Relaxed structures: Im-3m Nb(110) on Pca21 HfO2(110)

9 cells of Nb(110) on 2 of HfO2(110), with [1-11] along [1-11]; the film is strained by +3.6% and +1.9% in the plane and −4.1% along its normal. The learned potential PET-MAD placed the film on the substrate, for up to three pairs of terminations. DFT then relaxed up to 6 Å on each side of the interface, with the rest of the substrate held and the rest of the film rigid, and the same atoms of each slab alone.

The interface (Hf40Nb45O80), relaxed in r2SCAN+rVV10:
165
Lattice="5.0371 7.2403 0 -5.0371 7.2403 0 0 0 40.96" pbc="T T F"
O 1.214 3.314 6.615
O -1.636 7.713 6.647
O 3.401 7.713 6.647
O 1.214 10.554 6.615
O -1.217 3.242 6.791
O -1.217 10.482 6.791
Hf -0.059 1.577 7.092
Hf 0.032 4.904 7.059
O -4.189 6.813 7.138
O 0.848 6.813 7.138
Hf -0.059 8.818 7.092
Hf 0.032 12.144 7.059
O -1.772 5.319 7.95
O 3.265 5.319 7.95
Hf -2.496 7.155 8.391
Hf 2.541 7.156 8.391
Hf -2.51 10.6 8.368
Hf 2.527 10.6 8.368
O -3.765 8.915 8.717
O 1.272 8.915 8.717
O 0.751 4.509 8.819
O -1.222 8.872 8.826
O 3.815 8.872 8.826
O 0.751 11.749 8.819
O -1.814 3.944 10.239
O -3.779 6.786 10.192
O 1.259 6.786 10.192
O -1.814 11.184 10.239
O -1.259 6.699 10.333
O 3.778 6.699 10.333
Hf 0.021 1.244 10.505
Hf 0.021 8.484 10.505
Hf -0.022 5.037 10.652
Hf -0.022 12.277 10.652
O 0.703 3.073 11.101
O 0.703 10.313 11.101
O -1.825 8.817 11.545
O 3.213 8.817 11.545
Hf -2.515 6.875 12.051
Hf 2.521 6.875 12.051
Hf -2.516 10.617 12.179
Hf 2.521 10.617 12.179
O 1.261 5.201 12.324
O 1.261 12.441 12.324
O -1.258 5.086 12.435
O -4.343 7.928 12.399
O 0.694 7.928 12.399
O -1.258 12.326 12.435
O 1.261 3.036 13.84
O 1.261 10.276 13.84
O -1.825 7.435 13.875
O 3.213 7.435 13.875
O -1.258 2.921 13.95
O -1.258 10.162 13.95
Hf 0.003 4.745 14.096
Hf 0.003 11.985 14.096
Hf 0.003 1.247 14.223
Hf 0.003 8.488 14.223
O -4.343 6.545 14.73
O 0.694 6.545 14.73
O -1.825 5.05 15.162
O 3.213 5.05 15.162
Hf -2.516 10.348 15.668
Hf 2.521 10.348 15.668
Hf -2.516 6.85 15.796
Hf 2.521 6.85 15.796
O -3.776 8.674 15.941
O 1.261 8.674 15.941
O 0.694 4.16 16.017
O 0.694 11.401 16.017
O -1.258 8.559 16.052
O 3.779 8.559 16.052
O -1.825 3.668 17.492
O -3.776 6.509 17.457
O 1.261 6.509 17.457
O -1.825 10.908 17.492
O -1.258 6.394 17.567
O 3.779 6.394 17.567
Hf 0.003 0.978 17.713
Hf 0.003 8.218 17.713
Hf 0.003 4.721 17.841
Hf 0.003 11.961 17.841
O 0.713 10.013 18.334
O 0.673 2.776 18.358
O -1.865 8.52 18.718
O 3.257 8.515 18.846
Hf -2.498 6.59 19.296
Hf 2.509 6.573 19.311
Hf -2.527 10.317 19.409
Hf 2.512 10.308 19.412
O 1.274 12.156 19.53
O 1.246 4.919 19.571
O -1.259 12.036 19.633
O -1.251 4.748 19.706
O -4.325 7.643 19.655
O 0.707 7.66 19.657
O 1.255 10.011 21.041
O 1.231 2.803 21.114
O -1.813 7.176 21.091
O -1.247 9.799 21.054
O 3.196 7.064 21.19
O -1.274 2.574 21.342
Hf -0.025 11.68 21.289
Hf -0.087 0.858 21.41
Hf -0.063 4.414 21.369
Hf 0.062 8.23 21.528
O 0.524 6.249 21.951
O 0.716 13.43 21.974
O 3.235 4.659 22.238
O -1.8 4.798 22.453
Hf -2.501 10.02 22.818
Hf 2.34 10.237 22.937
Hf -2.566 6.648 22.982
Hf 2.263 6.203 23.052
O 1.584 8.304 23.068
O -3.954 8.434 23.074
O 0.447 10.91 23.228
O -1.273 8.339 23.283
O 1.089 4.279 23.542
O 3.775 7.255 24.087
Nb 0.382 1.052 25.146
Nb 2.148 8.353 25.318
Nb 0.364 10.847 25.299
Nb -1.422 8.489 25.433
Nb 2.005 3.711 25.521
Nb 0.298 5.943 25.47
Nb -1.382 3.544 25.572
Nb 3.791 5.867 25.654
Nb -2.98 5.988 25.754
Nb 0.379 8.431 27.634
Nb 0.351 3.542 27.677
Nb -1.267 6.013 27.694
Nb 2.016 5.996 27.705
Nb -3.027 8.436 27.695
Nb 3.739 8.375 27.69
Nb -1.314 10.783 27.727
Nb 2.05 10.752 27.693
Nb 0.356 13.208 27.78
Nb 0.371 1.153 29.933
Nb -1.308 3.567 29.933
Nb 2.05 3.567 29.933
Nb -2.987 5.98 29.933
Nb 0.371 5.98 29.933
Nb 3.729 5.98 29.933
Nb -1.308 8.393 29.933
Nb 2.05 8.393 29.933
Nb 0.371 10.807 29.933
Nb 0.369 3.568 32.201
Nb -1.31 5.982 32.201
Nb 2.048 5.982 32.201
Nb -2.989 8.395 32.201
Nb 0.369 8.395 32.201
Nb 3.727 8.395 32.201
Nb -1.31 10.808 32.201
Nb 2.048 10.808 32.201
Nb 0.369 13.222 32.201
Nb 0.362 1.156 34.339
Nb -1.317 3.569 34.339
Nb 2.041 3.569 34.339
Nb -2.996 5.982 34.339
Nb 0.362 5.982 34.339
Nb 3.72 5.982 34.339
Nb -1.317 8.396 34.339
Nb 2.041 8.396 34.339
Nb 0.362 10.809 34.339

The strained slab of Im-3m Nb(110) alone (Nb45), relaxed in r2SCAN+rVV10:
45
Lattice="5.0371 7.2403 0 -5.0371 7.2403 0 0 0 22.4" pbc="T T F"
Nb 0.563 1.528 6.798
Nb -1.12 3.938 6.796
Nb 2.243 3.934 6.791
Nb -2.798 6.349 6.802
Nb 0.562 6.349 6.801
Nb 3.915 6.353 6.802
Nb -1.123 8.774 6.794
Nb 2.237 8.768 6.794
Nb 0.56 11.174 6.794
Nb 0.576 3.936 8.936
Nb -1.101 6.351 8.936
Nb 2.256 6.351 8.936
Nb -2.781 8.766 8.936
Nb 0.577 8.766 8.934
Nb 3.935 8.766 8.936
Nb -1.102 11.176 8.935
Nb 2.256 11.176 8.936
Nb 0.576 13.591 8.937
Nb 0.588 1.522 11.203
Nb -1.091 3.936 11.203
Nb 2.267 3.936 11.203
Nb -2.77 6.349 11.203
Nb 0.588 6.349 11.203
Nb 3.946 6.349 11.203
Nb -1.091 8.763 11.203
Nb 2.267 8.763 11.203
Nb 0.588 11.176 11.203
Nb 0.586 3.937 13.47
Nb -1.093 6.351 13.47
Nb 2.265 6.351 13.47
Nb -2.772 8.764 13.47
Nb 0.586 8.764 13.47
Nb 3.944 8.764 13.47
Nb -1.093 11.178 13.47
Nb 2.265 11.178 13.47
Nb 0.586 13.591 13.47
Nb 0.579 1.525 15.609
Nb -1.1 3.938 15.609
Nb 2.258 3.938 15.609
Nb -2.779 6.352 15.609
Nb 0.579 6.352 15.609
Nb 3.937 6.352 15.609
Nb -1.1 8.765 15.609
Nb 2.258 8.765 15.609
Nb 0.579 11.179 15.609

The interface (Hf40Nb45O80), relaxed in r2SCAN+rVV10:
165
Lattice="5.0371 7.2403 0 -5.0371 7.2403 0 0 0 43.2" pbc="T T F"
O -2.242 5.448 7.441
O 2.795 5.448 7.441
Hf 2.341 3.586 8.207
Hf 2.341 10.826 8.207
O -1.235 8.839 8.325
O 3.802 8.839 8.325
O -3.692 8.886 8.328
O 1.345 8.886 8.328
Hf -2.443 7.216 8.374
Hf 2.594 7.216 8.374
O 0.573 4.338 8.486
O 0.573 11.579 8.486
O -3.801 6.777 9.828
O 1.236 6.777 9.828
O -1.897 4.017 9.912
O -1.897 11.258 9.912
Hf 0.006 1.331 9.95
O -1.252 6.713 9.982
O 3.785 6.713 9.982
Hf 0.006 8.572 9.95
Hf 0.004 5.002 10.268
Hf 0.004 12.242 10.268
O 0.665 3.06 10.789
O 0.665 10.3 10.789
O -1.849 8.843 11.144
O 3.188 8.843 11.144
Hf -2.545 6.926 11.726
Hf 2.492 6.926 11.726
Hf -2.531 10.608 11.857
Hf 2.506 10.608 11.857
O 1.266 5.207 11.98
O -4.348 7.936 12.034
O 0.689 7.936 12.034
O 1.266 12.447 11.98
O -1.259 5.075 12.082
O -1.259 12.315 12.082
O 1.261 3.036 13.495
O -1.825 7.435 13.53
O 3.213 7.435 13.53
O 1.261 10.276 13.495
O -1.258 2.921 13.605
O -1.258 10.162 13.605
Hf 0.003 4.745 13.751
Hf 0.003 11.985 13.751
Hf 0.003 1.247 13.879
Hf 0.003 8.488 13.879
O -4.343 6.545 14.385
O 0.694 6.545 14.385
O -1.825 5.05 14.817
O 3.213 5.05 14.817
Hf -2.516 10.348 15.323
Hf 2.521 10.348 15.323
Hf -2.516 6.85 15.451
Hf 2.521 6.85 15.451
O -3.776 8.674 15.597
O 1.261 8.674 15.597
O 0.694 4.16 15.671
O -1.258 8.559 15.707
O 3.779 8.559 15.707
O 0.694 11.401 15.671
O -1.825 3.668 17.147
O -3.776 6.509 17.112
O 1.261 6.509 17.112
O -1.825 10.908 17.147
O -1.258 6.394 17.222
O 3.779 6.394 17.222
Hf 0.003 0.978 17.368
Hf 0.003 8.218 17.368
Hf 0.003 4.721 17.496
Hf 0.003 11.961 17.496
O 0.694 2.778 18.002
O 0.694 10.018 18.002
O -1.825 8.524 18.434
O 3.213 8.524 18.434
Hf -2.515 6.581 18.94
Hf 2.521 6.581 18.94
Hf -2.515 10.323 19.068
Hf 2.521 10.323 19.068
O 1.261 4.907 19.214
O 1.261 12.147 19.214
O -1.258 4.792 19.324
O -4.343 7.634 19.289
O 0.694 7.634 19.289
O -1.258 12.033 19.324
O 1.275 2.733 20.706
O 1.267 9.974 20.721
O -1.259 2.646 20.843
O -1.815 7.129 20.766
O 3.188 7.116 20.783
O -1.255 9.891 20.847
Hf 0.014 4.434 20.959
Hf 0.013 11.671 20.979
Hf -0.032 0.955 21.092
Hf 0.005 8.198 21.106
O 0.681 6.243 21.634
O 0.687 13.48 21.613
O -1.736 4.761 22.183
O 3.311 4.784 22.201
Hf -2.507 10.079 22.604
Hf 2.519 10.061 22.636
Hf -2.56 6.589 22.692
O 0.732 3.81 22.84
Hf 2.468 6.572 22.778
O -3.789 8.411 22.807
O -1.297 8.32 22.945
O 3.741 8.277 22.927
O 1.247 8.379 22.852
O 0.702 11.03 22.911
O -3.874 6.23 24.321
Hf -0.259 4.513 24.439
O -1.447 6.216 24.433
O 1.111 6.161 24.372
Hf 0.007 0.663 24.504
O -1.882 3.265 24.47
O 3.688 6.299 24.546
Hf -0.052 7.809 24.524
O -2.012 10.663 24.512
Hf -0.267 11.804 24.525
O 0.473 2.666 25.468
O 0.422 9.528 25.601
Nb -2.807 6.188 26.372
Nb 2.235 3.626 26.565
Nb -1.174 3.598 26.923
Nb 3.882 6.239 26.932
Nb 2.145 8.606 26.882
Nb 0.678 6.047 26.979
Nb 0.601 1.293 27.13
Nb -1.099 8.61 27.084
Nb 0.575 11.096 27.099
Nb 0.557 3.751 29.146
Nb -1.127 6.135 29.058
Nb 2.248 6.136 29.134
Nb 0.561 8.543 29.148
Nb -1.163 11.004 29.135
Nb 0.579 13.421 29.135
Nb -2.779 8.563 29.201
Nb 3.865 8.571 29.168
Nb 2.254 11.008 29.162
Nb 0.547 1.328 31.371
Nb -1.132 3.741 31.371
Nb 2.226 3.741 31.371
Nb -2.811 6.154 31.371
Nb 0.547 6.154 31.371
Nb 3.905 6.154 31.371
Nb -1.132 8.568 31.371
Nb 2.226 8.568 31.371
Nb 0.547 10.981 31.371
Nb 0.545 3.743 33.639
Nb -1.134 6.156 33.639
Nb 2.224 6.156 33.639
Nb -2.813 8.569 33.639
Nb 0.545 8.569 33.639
Nb 3.903 8.569 33.639
Nb -1.134 10.983 33.639
Nb 2.224 10.983 33.639
Nb 0.545 13.396 33.639
Nb 0.538 1.33 35.777
Nb -1.141 3.744 35.777
Nb 2.217 3.744 35.777
Nb -2.82 6.157 35.777
Nb 0.538 6.157 35.777
Nb 3.896 6.157 35.777
Nb -1.141 8.57 35.777
Nb 2.217 8.57 35.777
Nb 0.538 10.984 35.777
